Relaxed structures: P-4m2 CdZnTe2(100) [zincblende (110)] on I4/mmm Ca4Sb2O(001)

3 cells of CdZnTe2(100) on 4 of Ca4Sb2O(001), with [001] along [1-10]; the film is strained by +3.7% and −0.4% in the plane and −1.6% along its normal. The learned potential PET-MAD placed the film on the substrate, for up to three pairs of terminations. DFT then relaxed up to 6 Å on each side of the interface, with the rest of the substrate held and the rest of the film rigid, and the same atoms of each slab alone.

The interface (48 Ca, 15 Cd, 12 O, 24 Sb, 30 Te and 15 Zn atoms), relaxed in r2SCAN+rVV10:
144
Lattice="4.679 4.679 0 -9.358 9.358 0 0 0 57.6" pbc="T T F"
Ca 0 0 6.841
Ca -4.679 4.679 6.841
Ca 0 4.679 6.841
Ca -4.679 9.357 6.841
Sb 2.336 2.341 7.077
Sb -2.343 7.02 7.077
Sb 2.336 7.02 7.077
Sb -2.343 11.699 7.077
O 0 4.677 9.31
O 4.679 4.677 9.31
O -4.679 9.356 9.31
O 0 9.356 9.31
Ca 0.001 2.338 9.367
Ca -2.341 4.676 9.366
Ca 2.338 4.676 9.366
Ca -4.678 7.017 9.367
Ca 0.001 7.017 9.367
Ca -7.02 9.355 9.366
Ca -2.341 9.355 9.366
Ca -4.678 11.696 9.367
Sb -2.339 2.34 11.634
Sb 2.339 2.339 11.634
Sb -7.018 7.018 11.634
Sb -2.339 7.019 11.634
Ca 0 0 12.056
Ca -4.679 4.679 12.056
Ca 0 4.679 12.056
Ca -4.679 9.358 12.056
Ca -2.339 2.34 14.81
Ca 2.339 2.339 14.81
Ca -7.019 7.019 14.81
Ca -2.339 7.019 14.81
Sb 0 0 15.232
Sb -4.679 4.679 15.232
Sb 0 4.679 15.232
Sb -4.679 9.358 15.232
O -2.339 2.34 17.496
Ca 0 2.339 17.496
O 2.339 2.339 17.496
Ca -2.339 4.679 17.496
Ca 2.339 4.679 17.496
O -7.018 7.018 17.496
Ca -4.679 7.019 17.496
O -2.339 7.019 17.496
Ca 0 7.019 17.496
Ca -7.019 9.358 17.496
Ca -2.34 9.358 17.496
Ca -4.679 11.697 17.496
Sb 0 0 19.76
Sb -4.679 4.679 19.76
Sb 0 4.679 19.76
Sb -4.679 9.358 19.76
Ca -2.339 2.34 20.182
Ca 2.339 2.339 20.182
Ca -7.018 7.018 20.182
Ca -2.339 7.019 20.182
Ca 0 0 22.936
Ca -4.679 4.679 22.936
Ca 0 4.679 22.936
Ca -4.679 9.358 22.936
Sb -2.339 2.34 23.359
Sb 2.339 2.339 23.359
Sb -7.018 7.018 23.359
Sb -2.339 7.019 23.359
Ca 0.018 2.359 25.627
Ca -2.337 4.703 25.596
O 0.017 4.69 25.567
Ca 2.325 4.662 25.615
Ca -4.654 7.018 25.597
Ca -0.027 7.013 25.608
Ca -2.343 9.329 25.609
O -0.014 9.343 25.592
Ca -6.998 9.375 25.627
O -4.667 9.374 25.579
Ca -4.695 11.683 25.616
O 4.671 4.67 25.748
Sb 2.313 2.314 27.837
Sb -2.384 6.971 27.825
Sb -2.304 2.439 27.912
Sb -6.918 7.052 27.912
Ca 4.643 4.642 28.179
Ca -0.043 9.312 28.2
Ca 0.05 4.702 28.365
Ca -4.655 9.404 28.355
Cd -2.852 3.006 30.736
Cd -6.346 6.495 30.735
Te 1.77 4.894 31.109
Te -4.459 11.112 31.108
Te -0.872 8.476 31.157
Cd -4.99 13.711 31.799
Te -1.805 4.461 32.983
Zn -2.207 7.139 33.01
Te -4.887 7.538 32.983
Te -8.033 10.67 33.239
Zn 0.743 3.956 33.309
Zn -5.389 10.086 33.311
Cd -3.088 3.245 35.22
Cd -6.101 6.258 35.22
Te -1.232 8.114 35.311
Te 1.899 5.075 35.388
Te -4.27 11.245 35.388
Cd -4.675 14.029 35.386
Zn 0.813 3.92 37.493
Te -1.812 4.414 37.493
Zn -2.306 7.039 37.493
Te -4.932 7.533 37.493
Zn -5.425 10.159 37.493
Te -8.051 10.652 37.493
Cd -3.09 3.14 39.674
Te 1.893 5 39.674
Cd -6.209 6.26 39.674
Te -1.227 8.12 39.674
Cd -9.329 9.379 39.674
Te -4.346 11.239 39.674
Zn 0.813 3.92 41.855
Te -1.812 4.414 41.855
Zn -2.306 7.039 41.855
Te -4.932 7.533 41.855
Zn -5.425 10.159 41.855
Te -8.051 10.652 41.855
Cd -3.09 3.14 44.036
Te 1.893 5 44.036
Cd -6.209 6.26 44.036
Te -1.227 8.12 44.036
Cd -9.329 9.379 44.036
Te -4.346 11.239 44.036
Zn 0.813 3.92 46.217
Te -1.812 4.414 46.217
Zn -2.306 7.039 46.217
Te -4.932 7.533 46.217
Zn -5.425 10.159 46.217
Te -8.051 10.652 46.217
Te 1.935 5.046 48.344
Te -1.185 8.165 48.344
Te -4.304 11.284 48.344
Cd -3.039 3.191 48.494
Cd -6.159 6.311 48.494
Cd -9.278 9.43 48.494
Zn 0.511 3.619 49.989
Zn -2.608 6.738 49.989
Zn -5.727 9.857 49.989
Te -1.858 4.368 50.772
Te -4.977 7.487 50.772
Te -8.097 10.606 50.772

The strained slab of P-4m2 CdZnTe2(100) [zincblende (110)] alone (15 Cd, 30 Te and 15 Zn atoms), relaxed in r2SCAN+rVV10:
60
Lattice="4.679 4.679 0 -9.358 9.358 0 0 0 33.6" pbc="T T F"
Te 1.773 4.885 6.837
Te -1.347 8.005 6.838
Te -4.466 11.126 6.837
Cd 1.255 7.488 7.57
Cd -1.864 10.607 7.571
Cd -4.982 13.729 7.57
Zn 0.822 3.932 9.076
Te -1.813 4.418 9.142
Zn -2.298 7.048 9.075
Te -4.932 7.536 9.142
Zn -5.416 10.169 9.075
Te -8.049 10.658 9.142
Cd -3.087 3.141 11.344
Te 1.893 5.003 11.295
Cd -6.206 6.26 11.342
Te -1.226 8.12 11.297
Cd -9.325 9.38 11.341
Te -4.346 11.24 11.296
Zn 0.828 3.935 13.485
Te -1.797 4.428 13.485
Zn -2.291 7.054 13.485
Te -4.917 7.548 13.485
Zn -5.41 10.173 13.485
Te -8.036 10.667 13.485
Cd -3.075 3.155 15.666
Te 1.907 5.015 15.666
Cd -6.194 6.274 15.666
Te -1.212 8.134 15.666
Cd -9.314 9.394 15.666
Te -4.331 11.254 15.666
Zn 0.828 3.935 17.847
Te -1.797 4.428 17.847
Zn -2.291 7.054 17.847
Te -4.917 7.548 17.847
Zn -5.41 10.173 17.847
Te -8.036 10.667 17.847
Cd -3.075 3.155 20.028
Te 1.907 5.015 20.028
Cd -6.194 6.274 20.028
Te -1.212 8.134 20.028
Cd -9.314 9.394 20.028
Te -4.331 11.254 20.028
Zn 0.828 3.935 22.209
Te -1.797 4.428 22.209
Zn -2.291 7.054 22.209
Te -4.917 7.548 22.209
Zn -5.41 10.173 22.209
Te -8.036 10.667 22.209
Te 1.949 5.06 24.336
Te -1.17 8.18 24.336
Te -4.289 11.299 24.336
Cd -3.025 3.206 24.486
Cd -6.144 6.325 24.486
Cd -9.263 9.445 24.486
Zn 0.526 3.633 25.981
Zn -2.593 6.752 25.981
Zn -5.713 9.872 25.981
Te -1.843 4.382 26.763
Te -4.963 7.502 26.763
Te -8.082 10.621 26.763

The interface (48 Ca, 15 Cd, 12 O, 24 Sb, 30 Te and 15 Zn atoms), relaxed in r2SCAN+rVV10:
144
Lattice="4.679 4.679 0 -9.358 9.358 0 0 0 57.6" pbc="T T F"
Ca 0 0 6.946
Ca -4.679 4.679 6.946
Ca 0 4.679 6.946
Ca -4.679 9.357 6.946
Sb 2.336 2.341 7.182
Sb -2.343 7.02 7.182
Sb 2.336 7.02 7.182
Sb -2.343 11.699 7.182
O 0 4.677 9.415
O 4.679 4.677 9.415
O -4.679 9.356 9.415
O 0 9.356 9.415
Ca 0.001 2.338 9.472
Ca -2.341 4.676 9.471
Ca 2.338 4.676 9.471
Ca -4.678 7.017 9.472
Ca 0.001 7.017 9.472
Ca -7.02 9.355 9.471
Ca -2.341 9.355 9.471
Ca -4.678 11.696 9.472
Sb -2.339 2.34 11.739
Sb 2.339 2.339 11.739
Sb -7.018 7.018 11.739
Sb -2.339 7.019 11.739
Ca 0 0 12.161
Ca -4.679 4.679 12.161
Ca 0 4.679 12.161
Ca -4.679 9.358 12.161
Ca -2.339 2.34 14.915
Ca 2.339 2.339 14.915
Ca -7.019 7.019 14.915
Ca -2.339 7.019 14.915
Sb 0 0 15.337
Sb -4.679 4.679 15.337
Sb 0 4.679 15.337
Sb -4.679 9.358 15.337
O -2.339 2.34 17.601
Ca 0 2.339 17.601
O 2.339 2.339 17.601
Ca -2.339 4.679 17.601
Ca 2.339 4.679 17.601
O -7.018 7.018 17.601
Ca -4.679 7.019 17.601
O -2.339 7.019 17.601
Ca 0 7.019 17.601
Ca -7.019 9.358 17.601
Ca -2.34 9.358 17.601
Ca -4.679 11.697 17.601
Sb 0 0 19.865
Sb -4.679 4.679 19.865
Sb 0 4.679 19.865
Sb -4.679 9.358 19.865
Ca -2.339 2.34 20.288
Ca 2.339 2.339 20.288
Ca -7.018 7.018 20.288
Ca -2.339 7.019 20.288
Ca 0 0 23.041
Ca -4.679 4.679 23.041
Ca 0 4.679 23.041
Ca -4.679 9.358 23.041
Sb -2.339 2.34 23.464
Sb 2.339 2.339 23.464
Sb -7.018 7.018 23.464
Sb -2.339 7.019 23.464
O 0.01 0.012 25.733
Ca -0.021 2.323 25.733
O -4.661 4.685 25.714
Ca -2.352 4.655 25.73
Ca 2.348 4.683 25.748
Ca -4.702 7.016 25.711
Ca 0.012 7.024 25.746
Ca -7.015 9.33 25.715
O -4.687 9.344 25.667
Ca -2.335 9.383 25.69
Ca -4.65 11.694 25.692
O -0.012 4.661 25.866
Sb 2.304 6.977 27.927
Sb -2.373 11.655 27.902
Sb -2.323 7.138 28.046
Sb -6.89 11.699 28.054
Ca -0.052 4.625 28.339
Ca -4.681 9.34 28.269
Ca -4.646 4.698 28.409
Ca -9.335 9.376 28.388
Zn -2.999 7.521 30.725
Zn -6.48 10.966 30.724
Te -2.776 4.894 31.048
Te 0.256 1.797 31.067
Te -5.487 8.481 31.131
Zn -0.433 4.156 31.786
Cd -2.349 11.606 32.927
Te -2.046 8.778 32.981
Te -5.181 11.885 32.982
Cd 3.865 5.24 33.347
Te 1.05 5.636 33.26
Cd 0.675 8.454 33.313
Zn -3.155 7.759 35.225
Te -5.797 8.134 35.242
Zn -6.175 10.772 35.23
Te 0.535 1.941 35.365
Zn -0.06 4.522 35.389
Te -2.641 5.109 35.358
Cd 3.884 5.342 37.477
Te 1.068 5.643 37.477
Cd 0.765 8.462 37.477
Te -2.051 8.762 37.477
Cd -2.354 11.581 37.477
Te -5.17 11.881 37.477
Te 0.483 1.936 39.658
Zn -0.011 4.562 39.658
Te -2.636 5.056 39.658
Zn -3.13 7.681 39.658
Te -5.756 8.175 39.658
Zn -6.249 10.801 39.658
Cd 3.884 5.342 41.84
Te 1.068 5.643 41.839
Cd 0.765 8.462 41.84
Te -2.051 8.762 41.839
Cd -2.354 11.581 41.84
Te -5.17 11.881 41.839
Te 0.483 1.936 44.021
Zn -0.011 4.562 44.02
Te -2.636 5.056 44.021
Zn -3.13 7.681 44.02
Te -5.756 8.175 44.021
Zn -6.249 10.801 44.02
Cd 3.884 5.342 46.202
Te 1.068 5.643 46.201
Cd 0.765 8.462 46.202
Te -2.051 8.762 46.201
Cd -2.354 11.581 46.202
Te -5.17 11.881 46.201
Te 0.492 1.947 48.38
Zn 0.009 4.581 48.427
Te -2.628 5.066 48.38
Zn -3.11 7.701 48.427
Te -5.747 8.185 48.38
Zn -6.229 10.82 48.427
Cd 3.558 5.016 49.95
Cd 0.438 8.135 49.95
Cd -2.681 11.254 49.95
Te 0.954 5.53 50.673
Te -2.165 8.65 50.673
Te -5.284 11.769 50.673

The strained slab of P-4m2 CdZnTe2(100) [zincblende (110)] alone (15 Cd, 30 Te and 15 Zn atoms), relaxed in r2SCAN+rVV10:
60
Lattice="4.679 4.679 0 -9.358 9.358 0 0 0 33.6" pbc="T T F"
Te 0.422 1.857 6.834
Te -2.698 4.975 6.833
Te -5.817 8.095 6.834
Zn -0.331 4.225 7.629
Zn -3.451 7.344 7.629
Zn -6.569 10.463 7.629
Cd 3.904 5.344 9.091
Cd 0.785 8.463 9.091
Cd -2.335 11.583 9.091
Te 1.087 5.646 9.283
Te -2.031 8.766 9.282
Te -5.152 11.885 9.282
Te 0.466 1.9 11.363
Zn -0.024 4.527 11.434
Te -2.653 5.02 11.363
Zn -3.144 7.647 11.434
Te -5.773 8.139 11.363
Zn -6.263 10.767 11.434
Cd 3.892 5.332 13.571
Te 1.076 5.632 13.571
Cd 0.773 8.451 13.571
Te -2.043 8.752 13.571
Cd -2.347 11.57 13.571
Te -5.163 11.871 13.571
Te 0.491 1.926 15.752
Zn -0.003 4.552 15.752
Te -2.629 5.045 15.752
Zn -3.122 7.671 15.752
Te -5.748 8.165 15.752
Zn -6.242 10.79 15.752
Cd 3.892 5.332 17.933
Te 1.076 5.632 17.933
Cd 0.773 8.451 17.933
Te -2.043 8.752 17.933
Cd -2.347 11.57 17.933
Te -5.163 11.871 17.933
Te 0.491 1.926 20.114
Zn -0.003 4.552 20.114
Te -2.629 5.045 20.114
Zn -3.122 7.671 20.114
Te -5.748 8.165 20.114
Zn -6.242 10.79 20.114
Cd 3.892 5.332 22.295
Te 1.076 5.632 22.295
Cd 0.773 8.451 22.295
Te -2.043 8.752 22.295
Cd -2.347 11.57 22.295
Te -5.163 11.871 22.295
Te 0.499 1.936 24.474
Zn 0.017 4.571 24.521
Te -2.62 5.055 24.474
Zn -3.103 7.69 24.521
Te -5.739 8.175 24.474
Zn -6.222 10.809 24.521
Cd 3.566 5.005 26.043
Cd 0.446 8.125 26.043
Cd -2.673 11.244 26.043
Te 0.962 5.52 26.767
Te -2.157 8.639 26.767
Te -5.277 11.759 26.767
